Relaxed structures: SrZrO3/PbZr0.25Ti0.75O3 on BiScO3(001)

Each layer is strained to the substrate's lattice, and an alloy is one ordered cell. In a superlattice, the layers' middles were held while the interfaces relaxed.

A superlattice of the two layers (O72Pb11Sr13Ti8Zr16), relaxed in r2SCAN:
120
Lattice="5.697 0 0 0 5.697 0 -0.0601 0.0001 48.8199" pbc="T T T"
O 3.943 1.101 0.102
O 4.595 3.948 0.101
O 2.639 2.705 2.047
O 0.2 5.552 2.034
Pb 2.853 0.245 2.071
Pb 5.683 3.085 2.069
O 4.256 1.319 3.821
O 4.274 4.162 3.807
Ti 5.687 0.153 3.942
Ti 2.849 3.004 3.981
O 1.409 1.328 4.126
O 1.426 4.171 4.119
O 5.457 5.553 5.837
Pb 2.815 0.235 5.895
O 3.065 2.737 5.913
Pb 0.026 3.044 5.884
O 1.452 1.47 7.686
O 1.452 4.228 7.685
Zr 5.675 0 7.897
Ti 2.827 2.849 7.897
O 4.201 1.47 8.109
O 4.201 4.228 8.109
Pb 2.855 0 9.927
O 2.581 2.849 9.901
Pb 5.6 2.849 9.931
O 0.231 0 9.955
O 4.24 1.426 11.656
O 4.24 4.271 11.656
Ti 5.664 0 11.846
Ti 2.816 2.849 11.846
O 1.391 1.426 12.035
O 1.391 4.271 12.035
O 5.4 0 13.737
Pb 2.777 0 13.765
Pb 0.031 2.849 13.76
O 3.05 2.848 13.79
O 1.463 4.302 15.588
O 1.293 1.592 15.668
Ti 2.874 2.813 15.771
Zr -0.01 5.665 15.797
O 4.065 1.399 15.903
O 4.182 4.209 15.967
Pb 0.189 2.668 17.842
O 2.561 2.925 17.8
Pb 3.015 5.512 17.803
O 5.656 0.094 17.871
O 4.112 1.451 19.677
O 4.13 4.322 19.686
Ti 2.948 2.824 19.75
Ti 0.053 5.643 19.813
O 1.26 1.476 19.878
O 1.321 4.353 19.899
Sr 2.869 0.02 21.635
O 5.415 0.093 21.707
Pb 0.136 2.73 21.666
O 2.824 2.814 21.687
O 1.709 4.625 23.595
O 1.038 1.759 23.665
Zr 2.797 2.84 23.818
Zr -0.027 5.66 23.823
O 3.933 1.152 24.005
O 4.461 4.035 24.116
O 0.288 0.089 25.894
Sr 5.629 2.68 25.896
O 2.444 2.928 25.891
Sr 2.824 5.539 25.869
O 3.942 1.149 27.694
O 4.493 3.996 27.701
Zr 5.638 0 27.981
Zr 2.797 2.85 27.978
O 1.096 1.696 28.26
O 1.639 4.544 28.254
Sr 2.766 0.166 30.056
O 3.161 2.757 30.06
Sr -0.035 3.015 30.057
O 5.268 5.607 30.06
O 1.093 1.696 31.853
O 1.635 4.544 31.853
Zr 5.637 0 32.141
Zr 2.788 2.849 32.141
O 3.941 1.153 32.429
O 4.484 4.001 32.429
O 0.311 0.091 34.226
Sr 5.614 2.682 34.226
O 2.417 2.94 34.226
Sr 2.812 5.53 34.226
O 3.941 1.153 36.023
O 4.484 4.001 36.023
Zr 5.637 0 36.311
Zr 2.788 2.849 36.311
O 1.093 1.696 36.599
O 1.635 4.544 36.599
Sr 2.765 0.167 38.396
O 3.159 2.758 38.396
Sr -0.037 3.015 38.396
O 5.266 5.606 38.396
O 1.096 1.695 40.174
O 1.631 4.543 40.173
Zr 5.637 0.003 40.465
Zr 2.786 2.851 40.466
O 3.946 1.162 40.758
O 4.477 4.01 40.758
O 0.323 0.1 42.535
Sr 5.611 2.684 42.537
O 2.402 2.949 42.536
Sr 2.812 5.533 42.537
O 3.947 1.171 44.309
O 4.473 4.019 44.309
Zr 5.635 0.01 44.601
Zr 2.786 2.859 44.605
O 1.101 1.695 44.899
O 1.622 4.544 44.899
Sr 2.751 0.192 46.682
O 3.16 2.772 46.678
Sr -0.031 3.038 46.682
O 5.255 5.62 46.674
O 1.142 1.645 48.434
O 1.578 4.493 48.431
Zr 5.619 0.055 48.723
Zr 2.796 2.905 48.736
